Relaxed structures: Fm-3m KBr(100) on Pm-3m Na3OCl(100)

1 cell of KBr(100) on 1 of Na3OCl(100), with [01-1] along [010]; the film is strained by −4.2% and −4.2% in the plane and +0.5% along its normal. The learned potential PET-MAD placed the film on the substrate, for up to three pairs of terminations. DFT then relaxed up to 6 Å on each side of the interface, with the rest of the substrate held and the rest of the film rigid, and the same atoms of each slab alone.

The interface (6 Br, 5 Cl, 6 K, 15 Na and 5 O atoms), relaxed in r2SCAN+rVV10:
37
Lattice="4.4327 0 0 0 4.4327 0 0 0 53.76" pbc="T T F"
Na 2.217 2.217 7.41
Cl 4.425 0.002 7.516
Na 2.204 0.002 9.608
O 2.216 2.218 9.588
Na 4.432 2.222 9.602
Cl 4.429 0.008 11.812
Na 2.211 2.21 11.807
Na 2.216 0 14.02
Na 0 2.216 14.02
O 2.216 2.216 14.02
Cl 0 0 16.237
Na 2.216 2.216 16.237
Na 2.216 0 18.453
Na 0 2.216 18.453
O 2.216 2.216 18.453
Cl 0 0 20.669
Na 2.216 2.216 20.669
Na 2.216 0 22.886
Na 0 2.216 22.886
O 2.216 2.216 22.886
Cl 4.429 0.001 25.108
Na 2.214 2.218 25.11
Na 2.212 0.002 27.314
O 2.211 2.218 27.341
Na 4.428 2.218 27.326
Br 4.424 0 29.722
K 2.208 2.217 29.933
K 4.392 4.42 33.137
Br 2.175 2.204 33.206
K 2.166 2.203 36.47
Br 4.382 4.419 36.47
Br 2.166 2.203 39.758
K 4.382 4.419 39.758
Br 4.389 4.425 43.045
K 2.173 2.208 43.053
K 4.383 4.421 46.327
Br 2.166 2.206 46.351

The strained slab of Fm-3m KBr(100) alone (6 Br and 6 K atoms), relaxed in r2SCAN+rVV10:
12
Lattice="4.4327 0 0 0 4.4327 0 0 0 30.24" pbc="T T F"
K 2.178 2.209 6.918
Br 4.394 4.426 6.88
Br 2.163 2.201 10.197
K 4.383 4.417 10.181
K 2.15 2.202 13.478
Br 4.367 4.418 13.478
Br 2.15 2.202 16.767
K 4.367 4.418 16.767
K 2.158 2.207 20.062
Br 4.374 4.423 20.054
K 4.368 4.42 23.336
Br 2.151 2.205 23.36

The interface (6 Br, 5 Cl, 6 K, 15 Na and 5 O atoms), relaxed in r2SCAN+rVV10:
37
Lattice="4.4327 0 0 0 4.4327 0 0 0 53.76" pbc="T T F"
Na 2.219 0 7.205
Na 0.001 2.216 7.207
O 2.213 2.216 7.243
Cl 4.425 0.006 9.405
Na 2.211 2.211 9.455
Na 2.216 0 11.674
Na 0 2.216 11.674
O 2.216 2.216 11.674
Cl 0 0 13.89
Na 2.216 2.216 13.89
Na 2.216 0 16.106
Na 0 2.216 16.106
O 2.216 2.216 16.106
Cl 0 0 18.323
Na 2.216 2.216 18.323
Na 2.216 0 20.539
Na 0 2.216 20.539
O 2.216 2.216 20.539
Cl 4.432 0.001 22.763
Na 2.216 2.214 22.76
O 2.214 2.215 24.991
Na 4.431 2.212 24.963
Na 2.214 4.432 24.963
Cl 4.428 4.425 27.047
Na 2.215 2.227 27.199
Br 2.204 2.209 30.125
K 4.42 4.425 30.1
K 2.193 2.201 33.406
Br 4.409 4.417 33.415
Br 2.19 2.198 36.705
K 4.406 4.415 36.705
K 2.19 2.198 39.993
Br 4.406 4.415 39.993
Br 2.197 2.204 43.28
K 4.414 4.42 43.289
K 2.192 2.2 46.562
Br 4.407 4.417 46.586
